Relaxed structures: P-3m1 PtSe2(0001) on P6222 NbSi2(0001)

7 cells of PtSe2(0001) on 4 of NbSi2(0001), with [1-540] along [11-20]; the film is strained by −3.0% and −3.0% in the plane and +5.0% along its normal. The learned potential PET-MAD placed the film on the substrate, for up to three pairs of terminations. DFT then relaxed up to 6 Å on each side of the interface, with the rest of the substrate held and the rest of the film rigid, and the same atoms of each slab alone.

The interface (24 Nb, 21 Pt, 42 Se and 48 Si atoms), relaxed in r2SCAN+rVV10:
135
Lattice="9.5691 0 0 -4.7846 8.2871 0 0 0 40.32" pbc="T T F"
Nb 2.393 0.003 6.625
Nb 7.178 0.003 6.625
Si -0.061 1.371 6.565
Si 4.723 1.371 6.565
Si 2.446 2.779 6.562
Si 7.231 2.779 6.562
Nb 0.001 4.147 6.625
Nb 4.786 4.147 6.625
Si -2.454 5.514 6.565
Si 2.331 5.514 6.565
Si 0.054 6.922 6.562
Si 4.839 6.922 6.562
Si 3.638 0.658 8.746
Si 8.423 0.658 8.746
Si -1.254 3.492 8.742
Si 3.531 3.492 8.742
Si 1.246 4.801 8.746
Si 6.031 4.801 8.746
Si -3.646 7.636 8.742
Si 1.138 7.636 8.742
Nb 1.192 2.074 8.761
Nb 5.977 2.074 8.761
Nb -1.2 6.218 8.761
Nb 3.585 6.218 8.761
Si 1.147 0.657 10.929
Si 5.932 0.657 10.929
Nb -1.196 2.074 10.928
Nb 3.589 2.074 10.928
Si 1.248 3.491 10.932
Si 6.032 3.491 10.932
Si -1.245 4.801 10.929
Si 3.54 4.801 10.929
Nb -3.588 6.218 10.928
Nb 1.196 6.218 10.928
Si -1.144 7.635 10.932
Si 3.64 7.635 10.932
Nb 2.386 0.001 13.13
Si 0.012 1.317 13.142
Si 4.782 1.295 13.096
Si 2.371 2.822 13.127
Si 7.181 2.846 13.096
Nb 4.782 4.145 13.126
Nb 0.004 4.15 13.128
Si -2.389 5.464 13.125
Si 2.39 5.454 13.122
Si -0.005 6.973 13.131
Si 4.795 6.986 13.13
Nb 2.395 8.286 13.127
Nb 5.979 2.072 15.24
Si 3.657 0.695 15.291
Si 8.438 0.669 15.313
Si -1.269 3.444 15.275
Si 3.527 3.45 15.284
Si 1.261 4.84 15.322
Si 6.033 4.824 15.33
Nb -1.203 6.217 15.338
Nb 3.587 6.217 15.299
Si 1.129 7.626 15.332
Nb 1.205 2.073 15.376
Si -3.644 7.603 15.362
Si 5.936 3.446 17.417
Si -1.174 4.706 17.421
Si 3.542 4.71 17.413
Si 6.035 0.708 17.464
Nb 3.64 2.046 17.491
Nb 8.333 2.104 17.469
Nb 1.194 6.27 17.512
Si -1.267 7.727 17.457
Si 3.644 7.657 17.494
Si 1.156 0.592 17.643
Si 1.161 3.593 17.603
Nb 5.945 6.131 17.588
Se -0.954 6.173 19.484
Se 2.15 7.281 19.917
Se 4.187 1.555 20.045
Se 7.772 2.578 19.996
Se 1.552 3.773 20.05
Se 5.109 5.189 20.053
Se 0.916 0.285 20.196
Pt 5.679 3.074 21.333
Pt -0.508 4.221 21.329
Pt 0.118 7.783 21.347
Pt 8.363 0.664 21.419
Pt 2.939 5.438 21.374
Pt 2.222 1.881 21.562
Pt -3.214 6.635 21.627
Se 6.297 1.101 22.71
Se 0.834 5.833 22.66
Se 0.116 2.252 22.828
Se 3.675 3.49 22.775
Se -2.495 4.587 22.757
Se 4.176 6.994 22.825
Se -1.817 8.183 22.888
Se 0.868 0.28 25.581
Se 4.286 1.464 25.581
Se 7.703 2.648 25.581
Se 1.552 3.832 25.581
Se 4.969 5.016 25.581
Se -1.182 6.199 25.581
Se 2.235 7.383 25.581
Pt 8.386 0.675 26.956
Pt 2.234 1.859 26.956
Pt 5.652 3.043 26.956
Pt -0.5 4.227 26.956
Pt 2.918 5.411 26.956
Pt -3.234 6.595 26.956
Pt 0.183 7.779 26.956
Se 6.334 1.071 28.33
Se 0.183 2.255 28.33
Se 3.6 3.439 28.33
Se -2.551 4.623 28.33
Se 0.866 5.807 28.33
Se 4.284 6.99 28.33
Se -1.868 8.174 28.33
Se 0.874 0.278 31.135
Se 4.292 1.462 31.135
Se 7.71 2.646 31.135
Se 1.558 3.83 31.135
Se 4.975 5.013 31.135
Se -1.176 6.197 31.135
Se 2.241 7.381 31.135
Pt 8.394 0.673 32.49
Pt 2.243 1.857 32.49
Pt 5.66 3.041 32.49
Pt -0.491 4.225 32.49
Pt 2.926 5.409 32.49
Pt -3.225 6.593 32.49
Pt 0.192 7.777 32.49
Se 6.343 1.069 33.868
Se 0.192 2.253 33.868
Se 3.609 3.437 33.868
Se -2.542 4.62 33.868
Se 0.875 5.804 33.868
Se 4.293 6.988 33.868
Se -1.859 8.172 33.868

The strained slab of P-3m1 PtSe2(0001) alone (21 Pt and 42 Se atoms), relaxed in r2SCAN+rVV10:
63
Lattice="9.5691 0 0 -4.7846 8.2871 0 0 0 26.88" pbc="T T F"
Se 0.853 0.28 6.497
Se 4.271 1.464 6.497
Se 7.688 2.648 6.497
Se 1.537 3.832 6.497
Se 4.954 5.016 6.497
Se -1.197 6.2 6.497
Se 2.22 7.384 6.497
Pt 8.372 0.675 7.866
Pt 2.22 1.858 7.866
Pt 5.638 3.042 7.866
Pt -0.514 4.226 7.866
Pt 2.904 5.41 7.866
Pt -3.248 6.594 7.866
Pt 0.17 7.778 7.866
Se 6.322 1.069 9.218
Se 0.17 2.253 9.218
Se 3.588 3.437 9.218
Se -2.564 4.621 9.218
Se 0.854 5.805 9.218
Se 4.271 6.989 9.218
Se -1.88 8.172 9.218
Se 0.853 0.282 12.067
Se 4.271 1.466 12.067
Se 7.688 2.65 12.067
Se 1.537 3.834 12.067
Se 4.955 5.018 12.067
Se -1.197 6.202 12.067
Se 2.22 7.386 12.067
Pt 8.371 0.678 13.442
Pt 2.219 1.862 13.442
Pt 5.637 3.046 13.442
Pt -0.515 4.229 13.442
Pt 2.903 5.413 13.442
Pt -3.249 6.597 13.442
Pt 0.169 7.781 13.442
Se 6.319 1.073 14.816
Se 0.168 2.257 14.816
Se 3.586 3.441 14.816
Se -2.566 4.625 14.816
Se 0.852 5.809 14.816
Se 4.269 6.993 14.816
Se -1.883 8.177 14.816
Se 0.86 0.28 17.621
Se 4.277 1.464 17.621
Se 7.695 2.648 17.621
Se 1.543 3.832 17.621
Se 4.961 5.016 17.621
Se -1.191 6.2 17.621
Se 2.227 7.383 17.621
Pt 8.379 0.676 18.976
Pt 2.228 1.86 18.976
Pt 5.645 3.043 18.976
Pt -0.506 4.227 18.976
Pt 2.911 5.411 18.976
Pt -3.24 6.595 18.976
Pt 0.177 7.779 18.976
Se 6.329 1.071 20.354
Se 0.177 2.255 20.354
Se 3.595 3.439 20.354
Se -2.557 4.623 20.354
Se 0.861 5.807 20.354
Se 4.278 6.99 20.354
Se -1.874 8.174 20.354
